Relaxed surfaces of CuIrBe2 (Fm-3m)

Miller indices refer to the conventional cell with roughly a = 5.5 Å. A slab's termination, or an adsorbate's site, needn't be the most stable one. Unless it was free, the lattice is the bulk crystal's, which may come from another functional.

A (111) slab (20 Be, 10 Cu and 10 Ir atoms), relaxed in r2SCAN:
40
Lattice="3.8643 0 0 0 6.6932 0 0 0 30.096" pbc="T T F"
Cu 0 6.669 7.478
Be 0 2.233 8.063
Be 1.932 5.538 8.056
Be 1.932 3.336 8.282
Ir 1.932 1.117 8.768
Ir 0 4.432 8.82
Be 0 0.022 9.664
Cu 0 2.255 10.362
Cu 1.932 5.548 10.393
Be 1.932 1.084 11.08
Be 0 4.481 11.132
Ir 1.932 3.326 11.872
Ir 0 0.011 11.962
Be 0 2.254 12.689
Be 1.932 5.55 12.687
Cu 1.932 1.112 13.496
Cu 0 4.463 13.474
Be 1.932 3.347 14.189
Be 0 6.691 14.301
Ir 0 2.231 15.048
Ir 1.932 5.578 15.048
Be 0 4.465 15.795
Be 1.932 1.115 15.907
Cu 0 -0.001 16.622
Cu 1.932 3.35 16.6
Be 0 2.208 17.407
Be 1.932 5.605 17.409
Ir 0 4.452 18.134
Ir 1.932 1.136 18.224
Be 1.932 3.379 19.016
Be 0 6.674 18.964
Cu 0 2.207 19.734
Cu 1.932 5.607 19.703
Be 0 4.44 20.432
Ir 0 0.03 21.277
Ir 1.932 3.345 21.328
Be 1.932 1.126 21.814
Be 0 2.229 22.033
Be 1.932 5.617 22.04
Cu 0 4.486 22.618

A (111) slab (10 Be, 5 Cu and 5 Ir atoms), relaxed in r2SCAN with the first 8 atoms held:
20
Lattice="3.8643 0 0 -1.9322 3.3466 0 0 0 29.3072" pbc="T T F"
Be 0 0 11.893
Cu 0 2.231 12.682
Be 1.932 1.116 13.47
Ir 0 0 14.259
Be 0 2.231 15.048
Cu 1.932 1.116 15.837
Be 0 0 16.626
Ir 0 2.231 17.414
Be 0 0 7.352
Be 1.932 1.116 7.565
Ir 0 2.231 8.101
Cu 0 0 9.62
Be 0 2.231 10.37
Ir 1.932 1.116 11.115
Be 1.932 1.116 18.253
Cu 0 0 18.97
Be 0 2.231 19.747
Ir 1.932 1.116 20.599
Be 0 0 21.317
Cu 0 2.231 21.945

A (110) slab (14 Be, 7 Cu and 7 Ir atoms), relaxed in r2SCAN:
28
Lattice="3.8643 0 0 0 5.465 0 0 0 25.913" pbc="T T F"
Be 1.932 1.471 7.115
Be 1.932 3.994 7.115
Cu 0 0 7.21
Ir 0 2.732 7.253
Ir 1.932 0 9.027
Be 0 1.404 9.105
Cu 1.932 2.732 9.148
Be 0 4.061 9.105
Cu 0 0 11.003
Be 1.932 1.34 10.991
Be 1.932 4.125 10.991
Ir 0 2.732 11.067
Ir 1.932 0 12.956
Be 0 1.336 12.956
Cu 1.932 2.732 12.956
Be 0 4.129 12.956
Ir 0 2.732 14.846
Cu 0 0 14.91
Be 1.932 1.34 14.922
Be 1.932 4.125 14.922
Be 0 1.404 16.808
Cu 1.932 2.732 16.765
Be 0 4.061 16.808
Ir 1.932 0 16.886
Cu 0 0 18.703
Ir 0 2.732 18.66
Be 1.932 1.471 18.798
Be 1.932 3.994 18.798

A (331) slab (36 Be, 18 Cu and 18 Ir atoms), relaxed in r2SCAN:
72
Lattice="7.7287 0 0 1.9322 8.4221 0 0 0 25.6038" pbc="T T F"
Cu 1.924 8.195 7.404
Be 3.884 6.895 7.591
Be 7.69 6.89 7.573
Ir 1.923 5.679 7.912
Be 3.843 4.465 8.034
Be 7.734 4.455 8.053
Ir 5.786 5.677 8.063
Be 5.791 7.965 8.172
Cu 5.792 3.046 8.464
Cu 1.927 3.063 8.456
Be 3.863 1.692 8.729
Be 7.72 1.708 8.682
Ir 1.929 0.41 9.003
Ir 5.789 0.395 9.01
Be 1.936 7.403 9.444
Cu 3.885 6.199 9.79
Cu 7.699 6.201 9.764
Be 1.918 4.904 10.012
Be 5.804 4.843 10.103
Ir 3.856 3.532 10.239
Ir 7.73 3.5 10.26
Be 1.954 2.167 10.595
Be 5.769 2.178 10.59
Cu 3.863 0.839 10.914
Cu 7.723 0.872 10.938
Be 3.84 8.019 11.2
Be 7.743 7.998 11.213
Ir 5.789 6.684 11.549
Ir 1.931 6.644 11.612
Be 7.706 5.304 11.838
Be 3.881 5.251 11.935
Cu 1.929 3.969 12.157
Cu 5.799 3.955 12.184
Be 3.861 2.669 12.426
Be 7.731 2.633 12.457
Ir 1.945 1.332 12.804
Ir 5.784 1.328 12.799
Be 7.726 0.027 13.147
Be 5.8 8.413 13.178
Cu 3.862 7.127 13.42
Cu 7.732 7.113 13.446
Be 5.779 5.831 13.669
Be 1.955 5.777 13.766
Ir 7.73 4.438 13.992
Ir 3.872 4.398 14.055
Be 1.918 3.083 14.39
Be 5.821 3.063 14.404
Cu 3.865 1.82 14.69
Cu 7.735 1.788 14.666
Be 1.959 0.482 15.014
Be 5.775 0.492 15.009
Ir 1.931 7.581 15.344
Ir 5.805 7.55 15.365
Be 3.857 6.239 15.501
Be 7.743 6.177 15.592
Cu 1.962 4.88 15.839
Cu 5.775 4.882 15.814
Be 7.725 3.679 16.16
Ir 5.8 2.25 16.601
Ir 1.939 2.264 16.593
Be 3.866 0.967 16.875
Be 7.737 0.951 16.921
Cu 3.869 8.035 17.14
Cu 7.734 8.018 17.148
Be 3.87 3.117 17.432
Ir 3.875 5.405 17.54
Be 1.927 6.626 17.551
Be 5.818 6.617 17.57
Ir 7.738 5.403 17.692
Be 1.97 4.192 18.031
Be 5.776 4.187 18.013
Cu 7.737 2.887 18.2

A (100) slab (24 Be, 12 Cu and 12 Ir atoms), relaxed in r2SCAN:
48
Lattice="5.465 0 0 0 5.465 0 0 0 30.7149" pbc="T T F"
Be 1.366 1.366 7.444
Be 1.366 4.099 7.444
Ir 2.733 0 8.504
Cu 5.368 0 8.503
Ir 0 2.732 8.504
Cu 2.829 2.732 8.503
Be 1.366 1.366 9.795
Be 1.366 4.099 9.795
Be 4.099 1.366 9.896
Be 4.099 4.099 9.896
Ir 0.006 0 11.255
Cu 2.717 0 11.258
Cu 0.015 2.732 11.258
Ir 2.727 2.732 11.255
Be 1.366 1.366 12.626
Be 4.099 1.366 12.594
Be 1.366 4.099 12.626
Be 4.099 4.099 12.594
Ir 2.742 0 13.993
Cu 5.461 0 13.989
Cu 2.736 2.732 13.989
Ir 5.456 2.732 13.993
Be 1.366 1.366 15.343
Be 1.366 4.099 15.343
Be 4.099 1.366 15.372
Be 4.099 4.099 15.372
Ir 0.009 0 16.722
Cu 2.729 0 16.726
Cu 0.004 2.732 16.726
Ir 2.723 2.732 16.722
Be 1.366 1.366 18.12
Be 4.099 1.366 18.089
Be 1.366 4.099 18.12
Be 4.099 4.099 18.089
Ir 2.738 0 19.46
Cu 5.45 0 19.457
Cu 2.748 2.732 19.457
Ir 5.459 2.732 19.46
Be 1.366 1.366 20.819
Be 1.366 4.099 20.819
Be 4.099 1.366 20.92
Be 4.099 4.099 20.92
Ir 0 0 22.211
Cu 2.636 0 22.212
Cu 0.097 2.732 22.212
Ir 2.732 2.732 22.211
Be 4.099 1.366 23.271
Be 4.099 4.099 23.271

A (210) slab (36 Be, 18 Cu and 18 Ir atoms), relaxed in r2SCAN:
72
Lattice="5.465 0 0 0 12.2201 0 0 0 25.3181" pbc="T T F"
Be 1.344 1.691 7.372
Be 4.121 1.691 7.372
Ir 2.732 0.04 7.841
Ir 0 6.283 7.827
Cu 0 12.177 7.847
Cu 2.732 6.254 7.882
Be 1.487 10.354 8.346
Be 3.978 10.354 8.346
Be 1.207 4.488 8.364
Be 4.258 4.488 8.364
Ir 0 2.562 8.908
Cu 2.732 2.615 8.943
Cu 0 8.636 8.956
Ir 2.732 8.574 9.002
Be 1.424 0.685 9.582
Be 4.041 0.685 9.582
Be 1.268 6.77 9.597
Be 4.197 6.77 9.597
Ir 2.732 4.925 10.191
Ir 0 11.01 10.161
Cu 2.732 11.014 10.238
Cu 0 4.916 10.291
Be 1.395 3.086 10.821
Be 4.07 3.086 10.821
Be 1.379 9.162 10.779
Be 4.086 9.162 10.779
Ir 2.732 1.24 11.44
Cu 0 1.251 11.379
Cu 2.732 7.334 11.447
Ir 0 7.346 11.507
Be 1.359 11.601 12.001
Be 4.106 11.601 12.001
Be 1.378 5.502 12.05
Be 4.087 5.502 12.05
Ir 0 3.666 12.659
Cu 2.732 3.666 12.659
Cu 0 9.776 12.659
Ir 2.732 9.776 12.659
Be 1.378 1.83 13.268
Be 4.087 1.83 13.268
Be 1.359 7.951 13.317
Be 4.106 7.951 13.317
Ir 0 12.206 13.811
Cu 0 6.081 13.939
Ir 2.732 6.092 13.878
Cu 2.732 12.218 13.871
Be 1.395 4.247 14.497
Be 4.07 4.247 14.497
Be 1.379 10.39 14.539
Be 4.086 10.39 14.539
Cu 0 2.416 15.027
Ir 2.732 2.407 15.127
Cu 2.732 8.538 15.08
Ir 0 8.542 15.157
Be 1.268 0.562 15.721
Be 4.197 0.562 15.721
Be 1.424 6.647 15.736
Be 4.041 6.647 15.736
Ir 2.732 10.978 16.316
Cu 2.732 4.717 16.375
Ir 0 4.77 16.41
Cu 0 10.916 16.362
Be 1.207 2.844 16.954
Be 4.258 2.844 16.954
Be 1.487 9.198 16.972
Be 3.978 9.198 16.972
Cu 2.732 1.078 17.436
Ir 0 1.049 17.491
Ir 2.732 7.292 17.477
Cu 0 7.375 17.471
Be 1.344 5.641 17.946
Be 4.121 5.641 17.946
